Relaxed structures: P-31m CdAs2O6(10-10) on Fm-3m Rb2PbCl6(100)

2 cells of CdAs2O6(10-10) on 1 of Rb2PbCl6(100), with [1-21-3] along [011]; the film is strained by +4.7% and +4.0% in the plane and −2.4% along its normal. The learned potential PET-MAD placed the film on the substrate, for up to three pairs of terminations. DFT then relaxed up to 6 Å on each side of the interface, with the rest of the substrate held and the rest of the film rigid, and the same atoms of each slab alone.

The interface (20 As, 10 Cd, 30 Cl, 60 O, 5 Pb and 10 Rb atoms), relaxed in r2SCAN+rVV10:
135
Lattice="7.1708 0 0 0 7.1708 0 0 0 64" pbc="T T F"
Cl 7.168 7.163 7.65
Rb 7.162 3.581 8.19
Cl 1.781 1.792 10.246
Cl 1.781 5.362 10.249
Pb 0.002 7.164 10.21
Cl 5.391 1.794 10.254
Cl 5.391 5.365 10.257
Cl 3.583 3.583 12.813
Cl 0.008 7.168 12.753
Rb 3.591 7.167 12.77
Rb 0.004 3.58 12.855
Cl 1.794 1.794 15.354
Cl 5.377 1.794 15.354
Pb 3.585 3.585 15.354
Cl 1.794 5.377 15.354
Cl 5.377 5.377 15.354
Cl 0 0 17.891
Rb 3.585 0 17.889
Rb 0 3.585 17.889
Cl 3.585 3.585 17.887
Pb 0 0 20.425
Cl 1.791 1.791 20.425
Cl 5.379 1.791 20.425
Cl 1.791 5.379 20.425
Cl 5.379 5.379 20.425
Cl 0 0 22.958
Rb 3.585 0 22.96
Rb 0 3.585 22.96
Cl 3.585 3.585 22.962
Cl 1.794 1.794 25.495
Cl 5.377 1.794 25.495
Pb 3.585 3.585 25.495
Cl 1.794 5.377 25.495
Cl 5.377 5.377 25.495
Cl 3.576 3.588 28.039
Rb 3.568 0.001 28.128
Cl 7.167 0.001 28.117
Rb 7.164 3.59 28.055
Cl 1.753 1.807 30.641
Cl 5.363 1.8 30.606
Cl 1.754 5.38 30.648
Cl 5.364 5.379 30.618
Pb 7.146 0.006 30.674
Rb 7.107 3.587 32.806
Cl 7.114 0.016 33.267
O 5.483 2.515 35.043
O 1.506 4.674 35.049
O 1.937 0.307 35.939
O 5.044 6.889 35.938
As 5.281 1.347 36.127
As 1.698 5.85 36.128
O 4.118 1.977 37.429
O 2.856 5.22 37.434
O 6.485 1.475 37.503
O 0.488 5.72 37.497
Cd 1.702 1.757 37.551
Cd 5.27 5.444 37.554
As 5.271 1.811 38.842
As 1.697 5.389 38.842
O 1.303 3.546 38.942
O 5.667 3.653 38.937
O 2.067 0.056 39.034
O 4.904 7.143 39.041
O 6.664 1.785 40.043
O 3.864 1.873 40.022
O 3.098 5.331 40.027
O 0.299 5.419 40.037
As 3.483 0.016 40.179
As 7.069 3.601 40.165
Cd 7.061 0.016 41.539
O 2.313 0.315 41.548
Cd 3.475 3.601 41.539
O 5.898 3.901 41.548
O 1.051 3.312 41.56
O 4.637 6.897 41.56
As 3.466 0.03 42.946
As 7.052 3.615 42.946
O 6.67 1.759 43.06
O 3.877 1.873 43.053
O 3.084 5.344 43.06
O 0.292 5.458 43.053
O 2.085 0.079 44.116
O 1.276 3.54 44.114
O 5.67 3.664 44.116
O 4.862 7.125 44.114
As 5.266 1.817 44.252
As 1.68 5.402 44.252
Cd 1.682 1.808 45.633
O 4.106 2.108 45.642
Cd 5.268 5.394 45.633
O 0.52 5.693 45.642
O 6.429 1.519 45.653
O 2.844 5.104 45.653
As 5.259 1.822 47.039
As 1.674 5.408 47.039
O 2.085 0.08 47.147
O 5.67 3.665 47.147
O 1.292 3.551 47.154
O 4.877 7.137 47.154
O 6.654 1.747 48.208
O 3.878 1.871 48.21
O 3.069 5.332 48.208
O 0.292 5.457 48.21
As 3.473 0.024 48.346
As 7.059 3.609 48.346
Cd 7.061 0.016 49.726
O 2.313 0.315 49.735
O 1.051 3.312 49.747
Cd 3.475 3.601 49.726
O 5.898 3.901 49.735
O 4.637 6.897 49.747
As 3.46 0.027 51.124
As 7.046 3.613 51.124
O 3.867 1.865 51.214
O 0.281 5.45 51.214
O 6.655 1.771 51.291
O 3.07 5.356 51.291
O 2.024 0.117 52.24
O 5.609 3.702 52.24
O 4.827 0.017 52.376
As 5.216 1.874 52.448
O 1.241 3.602 52.376
As 1.631 5.459 52.448
Cd 1.581 1.814 53.729
Cd 5.167 5.4 53.729
O 3.974 2.243 53.758
O 0.389 5.829 53.758
O 6.342 1.736 53.882
O 2.756 5.322 53.882
As 5.152 2.371 55.157
As 1.567 5.956 55.157
O 1.809 0.412 55.341
O 5.394 3.997 55.341
O 4.964 1.279 56.31
O 1.378 4.864 56.31

The strained slab of P-31m CdAs2O6(10-10) alone (20 As, 10 Cd and 60 O atoms), relaxed in r2SCAN+rVV10:
90
Lattice="7.1708 0 0 0 7.1708 0 0 0 34.56" pbc="T T F"
O 5.554 2.366 6.627
O 2.029 5.93 6.625
O 1.539 3.209 7.586
O 5.13 6.801 7.583
As 5.373 1.26 7.769
As 1.803 4.836 7.77
O 0.612 5.476 9.043
O 4.189 1.89 9.051
O 6.555 1.379 9.171
Cd 1.774 1.807 9.204
O 2.975 4.956 9.178
Cd 5.363 5.395 9.2
As 5.316 1.75 10.478
As 1.732 5.335 10.477
O 2.118 0.016 10.559
O 5.702 3.603 10.56
O 1.346 3.509 10.697
O 4.932 7.094 10.696
O 3.874 1.847 11.634
O 0.288 5.433 11.631
O 6.671 1.76 11.711
O 3.084 5.346 11.712
As 3.49 0.006 11.807
As 7.075 3.593 11.807
Cd 7.056 0.015 13.177
O 2.308 0.315 13.186
O 1.046 3.311 13.197
Cd 3.47 3.601 13.177
O 5.893 3.9 13.186
O 4.632 6.896 13.197
As 3.461 0.029 14.583
As 7.047 3.614 14.583
O 6.665 1.758 14.698
O 3.873 1.872 14.691
O 3.08 5.344 14.698
O 0.287 5.457 14.691
O 2.08 0.078 15.754
O 1.271 3.539 15.752
O 5.665 3.663 15.754
O 4.857 7.124 15.752
As 5.261 1.816 15.89
As 1.675 5.402 15.89
O 6.424 1.518 17.291
Cd 1.677 1.808 17.27
O 4.101 2.107 17.279
O 2.839 5.104 17.291
Cd 5.263 5.393 17.27
O 0.515 5.693 17.279
As 5.254 1.822 18.677
As 1.669 5.407 18.677
O 2.08 0.079 18.784
O 1.287 3.551 18.791
O 5.665 3.665 18.784
O 4.872 7.136 18.791
O 6.649 1.746 19.845
O 3.873 1.871 19.848
O 3.064 5.332 19.845
O 0.287 5.456 19.848
As 3.468 0.023 19.983
As 7.053 3.609 19.983
Cd 7.056 0.015 21.364
O 2.308 0.315 21.373
O 1.046 3.311 21.384
Cd 3.47 3.601 21.364
O 5.893 3.9 21.373
O 4.632 6.896 21.384
As 3.455 0.026 22.762
As 7.041 3.612 22.762
O 6.65 1.77 22.929
O 3.862 1.864 22.851
O 0.277 5.449 22.851
O 3.065 5.356 22.929
O 2.019 0.116 23.878
O 5.604 3.702 23.878
O 4.822 0.016 24.014
O 1.236 3.601 24.014
As 5.211 1.873 24.085
As 1.626 5.459 24.085
Cd 1.576 1.814 25.366
O 3.969 2.243 25.395
Cd 5.162 5.399 25.366
O 0.384 5.828 25.395
O 6.337 1.736 25.52
O 2.751 5.321 25.52
As 5.147 2.37 26.795
As 1.562 5.956 26.795
O 1.804 0.411 26.979
O 5.389 3.997 26.979
O 4.959 1.278 27.948
O 1.373 4.863 27.948
